Relaxed surfaces of HfMgBr6 (R3)

Miller indices refer to the conventional cell with roughly a = 6.7 Å, c = 19.5 Å. A slab's termination, or an adsorbate's site, needn't be the most stable one. Unless it was free, the lattice is the bulk crystal's, which may come from another functional.

A (0001) slab (12 Br, 2 Hf and 2 Mg atoms), relaxed in r2SCAN with the first 6 atoms held:
16
Lattice="6.7163 0 0 -3.3581 5.8165 0 0 0 24.5364" pbc="T T F"
Br 4.326 0.036 10.536
Br 1.226 2.052 10.536
Br 4.522 3.729 10.536
Br 2.131 0.107 14
Br 5.559 1.792 14
Br 2.385 3.918 14
Br 2.391 0.038 7.498
Br 5.488 2.052 7.498
Br 2.196 3.727 7.498
Hf 3.358 1.939 9.02
Mg 0 3.878 9.014
Hf 0 0 15.519
Mg 3.358 1.939 15.515
Br 4.586 0.115 17.037
Br 1.165 1.787 17.037
Br 4.324 3.914 17.037

A (11-29) slab (36 Br, 6 Hf and 6 Mg atoms), relaxed in r2SCAN with the first 30 atoms held:
48
Lattice="11.6329 0 0 -1.9388 11.9894 0 0 0 27.9134" pbc="T T F"
Br 2.045 5.135 11.104
Br 9.548 5.077 11.141
Br 5.856 4.922 11.241
Hf 1.939 7.75 11.225
Mg 9.694 7.747 11.221
Br 2.052 10.364 11.344
Br 9.545 10.416 11.31
Br 7.862 2.314 12.924
Br 3.731 2.255 12.962
Mg 3.878 4.925 13.041
Hf 7.755 4.928 13.046
Br 0.036 7.759 13.024
Br 0.04 2.1 13.062
Br 3.729 7.594 13.131
Br 7.869 7.542 13.164
Br 0.107 11.481 14.745
Br 5.852 4.937 14.845
Br 7.609 11.423 14.782
Hf 1.939 2.106 14.866
Mg 9.694 2.103 14.862
Br 3.918 11.268 14.882
Br 2.052 4.72 14.985
Br 9.545 4.772 14.952
Br 1.792 8.601 16.603
Br 5.923 8.659 16.566
Br 0.036 2.115 16.666
Mg 1.939 11.271 16.682
Hf 5.816 11.274 16.687
Br 7.869 1.899 16.806
Br 3.729 1.95 16.772
Br 9.283 10.738 7.383
Br 5.535 10.873 7.92
Br 3.719 7.784 9.283
Br 0.055 7.766 9.42
Br 7.748 8.069 9.39
Hf 7.83 10.786 9.388
Br 9.818 1.27 9.694
Mg 4.233 10.162 9.939
Br 6.01 10.622 11.535
Br 9.903 8.423 16.35
Mg 8.117 8.865 17.941
Br 0.079 5.762 18.185
Hf 0.062 8.234 18.513
Br -0.002 10.95 18.523
Br 3.927 11.259 18.486
Br 7.591 11.234 18.628
Br 9.398 8.149 19.97
Br 1.512 8.254 20.52

A (11-26) slab (30 Br, 5 Hf and 5 Mg atoms), relaxed in r2SCAN with the first 14 atoms held:
40
Lattice="10.119 0 0 -4.4578 10.7449 0 0 0 28.1384" pbc="T T F"
Br 8.69 1.391 12.123
Br 7.061 5.187 12.171
Br 5.524 8.546 12.299
Br 0.523 4.377 13.496
Br 1.808 0.911 13.632
Br -1.104 7.815 13.675
Hf 6.582 6.929 14.068
Mg 5.093 10.509 14.064
Br 4.232 5.839 14.458
Br 2.603 9.635 14.506
Br 5.524 2.249 14.634
Br 6.185 8.824 15.831
Br 9.015 1.518 16.01
Br 7.469 5.359 15.968
Br 1.349 7.145 7.382
Br 0.092 10.676 7.864
Br 3.514 9.614 9.116
Hf 1.219 8.677 9.321
Br 1.174 0.642 9.848
Br -1.329 7.818 9.823
Mg 3.654 0.933 9.983
Br -0.162 4.084 9.958
Br 3.363 3.21 11.14
Br 1.908 7.017 11.231
Br 0.729 10.437 11.444
Mg -0.572 6.144 11.662
Hf 0.86 2.506 11.751
Hf 6.609 0.689 16.385
Mg 5.041 4.273 16.467
Br 1.101 6.363 16.643
Br 2.663 3.114 16.89
Br -0.107 10.145 16.987
Mg 1.313 8.323 18.107
Br 6.187 2.516 18.173
Br 4.374 5.969 18.316
Br 3.255 9.896 18.29
Hf 1.95 4.778 18.786
Br -0.349 3.851 18.967
Br 1.34 6.994 20.233
Br 2.913 3.594 20.734
